Orthorhombic HfZrTi6Ge4 from first principles

This crystal was built from ZrTi3Ge2 (I4mm; itself a constructed crystal) by replacing 50% of the Zr by Hf in an ordered pattern.

r2SCAN: meta-GGA DFT (our DFT code), gave the structure
HSE06: hybrid DFT (our DFT code), relaxed for itself
PBEsol: plane-wave DFT (our DFT code), relaxed for itself
PET-OMAD-S: machine-learned potential, relaxed for itself

Computing times, on virtual CPUs of a shared AMD EPYC server
Method | k-points | One run
r2SCAN (our DFT code) | 6×6×6 | 2.9 min on 1 CPU
PBEsol (our DFT code) | 6×6×6 | 1.7 min on 1 CPU
SCAN (VASP) | 6×6×6 | not given
MS-PBEl (VASP) | 6×6×6 | not given
HSE06 (our DFT code) | 6×6×6 | 2.3 min on 8 CPUs
PET-OMAD-S | n/a | under 1 s on 1 CPU
One run is the wall time to compute the 12-atom cell from scratch, at fixed geometry with those k-points, plus any analysis of its bands, orbitals and charges, which differs between methods.

r2SCAN: This metal's shear constants change too much with the k-mesh or smearing to give. HSE06 tends to make a metal's bands too wide and its moments too large, so a GGA is often nearer to measurement. The density of states is a broadened average over interpolated bands, and can be 20% or more from the value at the Fermi level itself.

The crystal is orthorhombic, Amm2 (No. 38), with a = 5.294 Å, b = 5.292 Å, c = 14.631 Å. Its sites are Ti 2a (0, 0, 0.6411), 2b (1/2, 0, 0.1409), 8f (0.250, 0.250, 0.3167); Ge 2b (1/2, 0, 0.9522), 2a (0, 0, 0.4522), 2b (1/2, 0, 0.6843), 2a (0, 0, 0.1831); Hf 2a (0, 0, 0.9977); Zr 2b (1/2, 0, 0.4986).

At 0 K, PBEsol finds no imaginary vibration at the zone centre.

Formation energy (eV/atom): r2SCAN gives −0.686, HSE06 gives −0.673, PBEsol gives −0.699, PET-OMAD-S gives −0.714
Volume per atom (Å³): r2SCAN gives 17.08, HSE06 gives 16.98, PBEsol gives 16.61, PET-OMAD-S gives 16.65
Bulk modulus (GPa): r2SCAN gives 133, PBEsol gives 136, PET-OMAD-S gives 124
Density of states within 0.4 eV of E_F (states/eV per atom): r2SCAN gives 0.93, HSE06 gives 0.75, PBEsol gives 0.91

It has no band gap in r2SCAN, and the states at the Fermi level are mainly Ti d. It has none in HSE06 either.